Relaxed surfaces of CaSnF6 (Fm-3m)

Miller indices refer to the conventional cell with roughly a = 8.4 Å. A slab's termination, or an adsorbate's site, needn't be the most stable one. Unless it was free, the lattice is the bulk crystal's, which may come from another functional.

A (100) slab (3 Ca, 18 F and 3 Sn atoms), relaxed in r2SCAN:
24
Lattice="5.9588 0 0 0 5.9588 0 0 0 27.3838" pbc="T T F"
F 0 0 7.52
Sn 0 0 9.427
F 1.409 1.409 9.488
F 4.55 1.409 9.488
F 1.409 4.55 9.488
F 4.55 4.55 9.488
Ca 2.979 2.979 9.554
F 0 0 11.411
F 2.979 2.979 11.73
Ca 0 0 13.692
F 1.589 1.589 13.692
F 4.37 1.589 13.692
Sn 2.979 2.979 13.692
F 1.589 4.37 13.692
F 4.37 4.37 13.692
F 2.979 2.979 15.654
F 0 0 15.973
Ca 2.979 2.979 17.83
F 1.409 1.409 17.895
F 4.55 1.409 17.895
F 1.409 4.55 17.895
F 4.55 4.55 17.895
Sn 0 0 17.957
F 0 0 19.864
